Relaxed structures: Fm-3m TaN(100) on Pnma NiSi(111)

8 cells of TaN(100) on 2 of NiSi(111), with [01-1] along [1-10]; the film is strained by +1.9% and −3.3% in the plane and +0.6% along its normal. The learned potential PET-MAD placed the film on the substrate, for up to three pairs of terminations. DFT then relaxed up to 6 Å on each side of the interface, with the rest of the substrate held and the rest of the film rigid, and the same atoms of each slab alone.

The strained slab of Fm-3m TaN(100) alone (48 N and 48 Ta atoms), relaxed in r2SCAN+rVV10:
96
Lattice="6.0976 0 0 2.4637 12.4527 0 0 0 25.6" pbc="T T F"
N 3.301 5.817 6.947
N 6.434 2.754 7.014
N 6.346 5.834 6.956
N 3.411 2.738 7.062
N 6.217 8.923 7.108
N 3.107 8.958 7.128
N 2.982 12.071 7.098
N 5.975 12.105 7.053
Ta 1.922 1.21 7.429
Ta 4.995 1.191 7.434
Ta 1.804 4.309 7.4
Ta 4.866 4.306 7.387
Ta 1.749 7.329 7.405
Ta 4.784 7.333 7.419
Ta 7.564 10.585 7.449
Ta 4.594 10.474 7.453
Ta 3.214 5.875 9.328
Ta 6.275 5.87 9.317
Ta 6.514 2.702 9.36
Ta 3.251 2.8 9.364
Ta 3.213 8.937 9.386
Ta 6.019 9.034 9.386
Ta 6.112 12.036 9.39
Ta 2.803 12.144 9.398
N 4.838 4.267 9.505
N 1.613 7.468 9.529
N 1.974 1.068 9.552
N 4.899 1.316 9.569
N 1.731 4.373 9.584
N 4.715 7.353 9.6
N 7.656 10.39 9.582
N 4.478 10.663 9.576
N 3.264 5.811 11.546
N 6.321 5.802 11.536
N 3.406 2.716 11.561
N 6.468 2.695 11.566
N 3.137 8.891 11.585
N 6.162 8.918 11.585
N 2.965 12.047 11.588
N 6.037 12.016 11.584
Ta 1.99 1.122 11.848
Ta 5.003 1.147 11.847
Ta 1.677 7.353 11.849
Ta 7.649 10.444 11.849
Ta 4.566 10.476 11.846
Ta 1.826 4.247 11.862
Ta 4.885 4.242 11.851
Ta 4.752 7.326 11.867
Ta 3.179 2.996 13.822
Ta 6.228 2.996 13.822
Ta 3.033 6.109 13.822
Ta 6.081 6.109 13.822
Ta 2.886 9.223 13.822
Ta 5.935 9.223 13.822
Ta 2.74 12.336 13.822
Ta 5.789 12.336 13.822
N 1.714 1.452 14.036
N 4.763 1.452 14.036
N 1.568 4.565 14.036
N 4.616 4.565 14.036
N 4.47 7.678 14.036
N 7.519 7.678 14.036
N 4.324 10.792 14.036
N 7.373 10.792 14.036
N 3.225 2.934 16.042
N 6.274 2.934 16.042
N 3.078 6.048 16.042
N 6.127 6.048 16.042
N 2.932 9.161 16.042
N 5.981 9.161 16.042
N 2.786 12.274 16.042
N 5.835 12.274 16.042
Ta 1.776 1.378 16.301
Ta 4.824 1.378 16.301
Ta 1.629 4.491 16.301
Ta 4.678 4.491 16.301
Ta 4.532 7.604 16.301
Ta 7.581 7.604 16.301
Ta 4.386 10.717 16.301
Ta 7.434 10.717 16.301
Ta 3.171 3.009 18.225
Ta 6.22 3.009 18.225
Ta 3.025 6.122 18.225
Ta 6.074 6.122 18.225
Ta 2.879 9.235 18.225
Ta 5.928 9.235 18.225
Ta 2.733 12.349 18.225
Ta 5.782 12.349 18.225
N 1.718 1.456 18.592
N 4.767 1.456 18.592
N 1.572 4.569 18.592
N 4.621 4.569 18.592
N 4.474 7.682 18.592
N 7.523 7.682 18.592
N 4.328 10.795 18.592
N 7.377 10.795 18.592

The interface (48 N, 40 Ni, 40 Si and 48 Ta atoms), relaxed in r2SCAN+rVV10:
176
Lattice="6.0976 0 0 2.4637 12.4527 0 0 0 38.4" pbc="T T F"
Ni 1.601 3.507 6.634
Ni 5.882 9.733 6.634
Ni 2.669 1.095 7.03
Ni 6.949 7.321 7.03
Si 4.823 1.474 7.393
Si 3.006 7.7 7.393
Si 3.239 4.412 7.748
Si 6.86 5.252 7.694
Si 7.52 10.638 7.748
Si 5.043 11.479 7.694
Ni 4.702 6.112 7.761
Ni 2.885 12.338 7.761
Ni 5.396 3.598 8.049
Ni 3.579 9.825 8.049
Si 1.026 2.068 8.185
Si 5.306 8.295 8.185
Ni 3.312 2.448 8.986
Ni 7.593 8.675 8.986
Ni 2.393 6.184 9.114
Ni 6.674 12.41 9.114
Si 0.337 0.284 9.951
Si 4.617 6.51 9.951
Ni 6.358 5.004 10.09
Ni 4.541 11.231 10.09
Si 4.96 3.248 10.286
Si 2.504 4.221 10.279
Si 3.143 9.474 10.286
Si 6.785 10.447 10.279
Ni 1.095 2.46 10.459
Ni 5.375 8.687 10.459
Si 2.808 0.916 10.649
Si 7.089 7.143 10.649
Ni 5.029 1.247 11.405
Ni 3.212 7.473 11.405
Ni 4.19 4.987 11.673
Ni 2.373 11.213 11.673
Si 6.433 5.287 12.379
Si 4.616 11.514 12.379
Ni 2.044 3.76 12.59
Ni 6.324 9.986 12.59
Si 0.635 1.997 12.733
Si 4.916 8.223 12.733
Si 4.292 3 12.793
Si 2.475 9.226 12.793
Ni 2.884 1.237 12.936
Ni 7.164 7.463 12.936
Si 7.047 12.152 13.137
Si 2.772 5.923 13.189
Ni 5.036 6.23 13.874
Ni 3.205 12.451 13.882
Ni 5.999 3.75 14.126
Ni 4.171 9.998 14.127
Si 2.141 4.035 14.893
Si 6.448 10.26 14.864
Ni 3.885 2.518 15.137
Si 2.43 0.807 15.219
Si 4.327 7.989 15.203
Ni 2.071 8.761 15.182
Si 6.102 1.761 15.311
Si 6.753 6.985 15.252
Ni 4.697 0.002 15.383
Ni 2.884 6.192 15.483
Si 4.592 4.665 15.6
Si 2.789 10.95 15.703
Ni 5.03 11.28 16.296
Ni 6.81 5.015 16.395
Ni 1.718 2.512 16.606
Ni 6.015 8.755 16.636
Ni 3.77 7.645 17.375
Si 2.085 9.163 17.494
Ni 5.794 1.291 17.629
Si 3.883 2.717 17.628
Si 6.805 11.912 17.591
Ni 4.321 5.096 17.768
Si 5.916 6.75 17.812
Si 1.988 0.609 17.863
Si 2.226 6.021 17.867
Si 4.565 9.733 18.005
Ni 2.941 11.3 17.987
Si 6.324 3.561 18.093
Ta 6.859 10.106 19.584
Ta 4.071 0.814 19.74
Ta 3.974 6.831 19.819
Ta 4.093 3.838 20.012
Ta 7.054 6.831 20.205
Ta 1.07 0.666 20.343
N 2.332 8.432 20.334
N 8.027 11.615 20.432
N 5.425 8.461 20.532
Ta 3.789 10.034 20.483
N 5.334 11.615 20.456
N 2.62 2.293 20.612
Ta 0.889 3.898 20.614
N 2.59 5.331 20.647
N 5.415 5.429 20.625
N 5.513 2.194 20.653
Ta 2.341 8.579 22.434
Ta 8.34 11.482 22.464
Ta 5.161 11.704 22.493
N 6.909 7.053 22.644
Ta 5.261 8.53 22.567
N 4.293 0.579 22.747
N 1.093 0.737 22.708
Ta 2.727 2.142 22.698
Ta 5.53 2.292 22.738
N 4.008 3.884 22.72
Ta 5.633 5.29 22.681
Ta 2.318 5.434 22.717
N 3.877 6.946 22.742
N 1.118 3.636 22.81
N 6.788 10.029 22.765
N 3.828 10.078 22.776
N 2.258 8.564 24.678
N 5.294 11.44 24.726
N 5.352 5.576 24.838
N 5.394 8.396 24.794
N 8.276 11.59 24.791
N 5.783 2.057 24.898
N 2.532 2.391 24.887
Ta 4.212 3.744 24.944
Ta 0.85 3.881 24.938
N 2.557 5.207 24.878
Ta 1.332 0.581 24.972
Ta 4.122 0.684 24.975
Ta 7.054 6.875 24.975
Ta 3.738 7.022 24.967
Ta 3.808 9.981 25.049
Ta 6.835 9.992 25.015
Ta 2.568 2.296 27.008
Ta 5.616 2.296 27.008
Ta 2.421 5.41 27.008
Ta 5.47 5.41 27.008
Ta 2.275 8.523 27.008
Ta 5.324 8.523 27.008
Ta 5.178 11.636 27.008
Ta 8.226 11.636 27.008
N 1.103 0.752 27.222
N 4.152 0.752 27.222
N 0.956 3.865 27.222
N 4.005 3.865 27.222
N 3.859 6.979 27.222
N 6.908 6.979 27.222
N 3.713 10.092 27.222
N 6.761 10.092 27.222
N 2.613 2.235 29.228
N 5.662 2.235 29.228
N 2.467 5.348 29.228
N 5.516 5.348 29.228
N 2.321 8.461 29.228
N 5.37 8.461 29.228
N 5.223 11.574 29.228
N 8.272 11.574 29.228
Ta 1.164 0.678 29.487
Ta 4.213 0.678 29.487
Ta 1.018 3.791 29.487
Ta 4.067 3.791 29.487
Ta 3.921 6.904 29.487
Ta 6.969 6.904 29.487
Ta 3.774 10.017 29.487
Ta 6.823 10.017 29.487
Ta 2.56 2.309 31.411
Ta 5.609 2.309 31.411
Ta 2.414 5.422 31.411
Ta 5.463 5.422 31.411
Ta 2.268 8.536 31.411
Ta 5.316 8.536 31.411
Ta 5.17 11.649 31.411
Ta 8.219 11.649 31.411
N 1.107 0.756 31.778
N 4.156 0.756 31.778
N 0.961 3.869 31.778
N 4.009 3.869 31.778
N 3.863 6.982 31.778
N 6.912 6.982 31.778
N 3.717 10.096 31.778
N 6.766 10.096 31.778

The interface (48 N, 40 Ni, 40 Si and 48 Ta atoms), relaxed in r2SCAN+rVV10:
176
Lattice="6.0976 0 0 2.4637 12.4527 0 0 0 38.4" pbc="T T F"
Ni 2.74 0.942 6.854
Ni 7.02 7.168 6.854
Si 4.907 1.406 7.144
Si 3.09 7.633 7.144
Si 6.986 5.046 7.33
Si 5.169 11.272 7.33
Si 3.219 4.424 7.473
Ni 4.796 6.068 7.463
Si 7.499 10.65 7.473
Ni 2.979 12.294 7.463
Ni 5.401 3.553 7.725
Ni 3.584 9.779 7.725
Si 1.106 2.139 7.8
Si 5.387 8.365 7.8
Ni 3.313 2.45 8.662
Ni 7.594 8.677 8.662
Ni 2.422 6.186 8.871
Ni 6.703 12.412 8.871
Si 0.356 0.308 9.622
Si 4.637 6.534 9.622
Ni 6.357 5 9.769
Ni 4.54 11.226 9.769
Si 4.959 3.247 9.98
Si 2.502 4.207 9.985
Si 3.142 9.473 9.98
Si 6.783 10.433 9.985
Ni 1.093 2.459 10.153
Ni 5.373 8.685 10.153
Si 2.802 0.918 10.342
Si 7.083 7.145 10.342
Ni 5.034 1.245 11.096
Ni 3.217 7.471 11.096
Ni 4.192 4.991 11.36
Ni 2.376 11.217 11.36
Si 6.433 5.287 12.067
Si 4.616 11.514 12.067
Ni 2.044 3.76 12.278
Ni 6.324 9.986 12.278
Si 0.635 1.997 12.421
Si 4.916 8.223 12.421
Si 4.292 3 12.481
Si 2.475 9.226 12.481
Ni 2.884 1.237 12.624
Ni 7.164 7.463 12.624
Si 2.776 5.936 12.835
Si 7.056 12.162 12.835
Ni 0.736 0.002 13.565
Ni 5.043 6.243 13.57
Ni 6.029 3.743 13.807
Ni 4.178 9.976 13.833
Si 2.186 4.079 14.539
Si 6.439 10.254 14.564
Ni 3.866 2.499 14.732
Ni 2.051 8.746 14.819
Si 2.456 0.744 14.894
Si 6.734 6.989 14.949
Si 6.088 1.746 14.969
Si 4.313 7.994 15.01
Ni 2.898 6.239 15.117
Ni 7.161 12.426 15.139
Si 4.616 4.681 15.263
Si 2.767 10.902 15.348
Ni 5.026 11.225 16.034
Ni 6.907 5.01 16.078
Ni 1.722 2.549 16.242
Ni 6.022 8.728 16.353
Si 3.913 2.824 17.015
Ni 5.556 1.34 17.245
Si 2.087 9.017 17.247
Si 1.665 0.572 17.334
Ni 4.028 7.607 17.34
Ni 4.739 4.936 17.454
Si 2.477 6.056 17.52
Si 6.5 12.201 17.538
Si 6.205 6.691 17.573
Ni 2.65 11.361 17.588
Si 6.527 3.455 17.815
Si 4.396 9.821 17.756
Ni 2.589 4 18.362
Ni 6.581 10.106 18.406
Ta 4.789 2.874 19.582
Ta 4.594 6.003 19.646
Ta 4.538 12.019 19.651
Ta 7.526 12.154 19.959
Ta 1.503 6.027 20.072
N 3.305 4.374 20.303
N 6 4.53 20.346
N 3.124 7.396 20.317
Ta 4.464 9.04 20.263
N 3.31 1.253 20.377
N 6.321 1.277 20.366
Ta 1.515 2.9 20.373
N 6.034 7.495 20.445
Ta 7.707 8.985 20.414
N 3.001 10.707 20.471
N 6.012 10.682 20.507
Ta 6.264 4.243 22.348
Ta 3.098 4.435 22.346
Ta 2.956 7.563 22.426
Ta 3.378 1.19 22.47
Ta 6.305 1.409 22.517
N 4.665 2.88 22.505
N 1.588 5.877 22.485
Ta 6.252 7.437 22.533
N 4.606 8.977 22.531
N 7.447 12.154 22.52
N 4.243 12.294 22.488
N 1.83 2.777 22.614
N 4.635 5.931 22.616
N 7.457 9.206 22.572
Ta 3.026 10.575 22.565
Ta 5.831 10.766 22.633
N 6.218 4.473 24.535
N 3.19 4.341 24.601
N 3.207 7.365 24.601
N 0.349 1.125 24.689
N 3.185 1.467 24.666
N 6.042 7.556 24.693
N 6.117 10.411 24.724
N 2.745 10.792 24.721
Ta 4.451 12.132 24.725
Ta 4.856 2.798 24.76
Ta 1.567 2.905 24.838
Ta 1.635 5.952 24.829
Ta 7.716 8.942 24.782
Ta 4.39 9.141 24.765
Ta 7.217 12.266 24.8
Ta 4.693 5.862 24.853
Ta 3.302 1.325 26.829
Ta 6.351 1.325 26.829
Ta 3.156 4.438 26.829
Ta 6.205 4.438 26.829
Ta 3.01 7.551 26.829
Ta 6.058 7.551 26.829
Ta 2.863 10.665 26.829
Ta 5.912 10.665 26.829
N 1.691 2.894 27.043
N 4.74 2.894 27.043
N 1.545 6.007 27.043
N 4.593 6.007 27.043
N 4.447 9.12 27.043
N 7.496 9.12 27.043
N 4.301 12.234 27.043
N 7.35 12.234 27.043
N 0.299 1.263 29.049
N 3.348 1.263 29.049
N 3.202 4.377 29.049
N 6.251 4.377 29.049
N 3.056 7.49 29.049
N 6.104 7.49 29.049
N 2.909 10.603 29.049
N 5.958 10.603 29.049
Ta 1.753 2.82 29.308
Ta 4.801 2.82 29.308
Ta 1.606 5.933 29.308
Ta 4.655 5.933 29.308
Ta 4.509 9.046 29.308
Ta 7.558 9.046 29.308
Ta 4.363 12.159 29.308
Ta 7.411 12.159 29.308
Ta 3.295 1.338 31.233
Ta 6.344 1.338 31.233
Ta 3.149 4.451 31.233
Ta 6.197 4.451 31.233
Ta 3.002 7.564 31.233
Ta 6.051 7.564 31.233
Ta 2.856 10.677 31.233
Ta 5.905 10.677 31.233
N 1.695 2.898 31.599
N 4.744 2.898 31.599
N 1.549 6.011 31.599
N 4.598 6.011 31.599
N 4.452 9.124 31.599
N 7.5 9.124 31.599
N 4.305 12.237 31.599
N 7.354 12.237 31.599
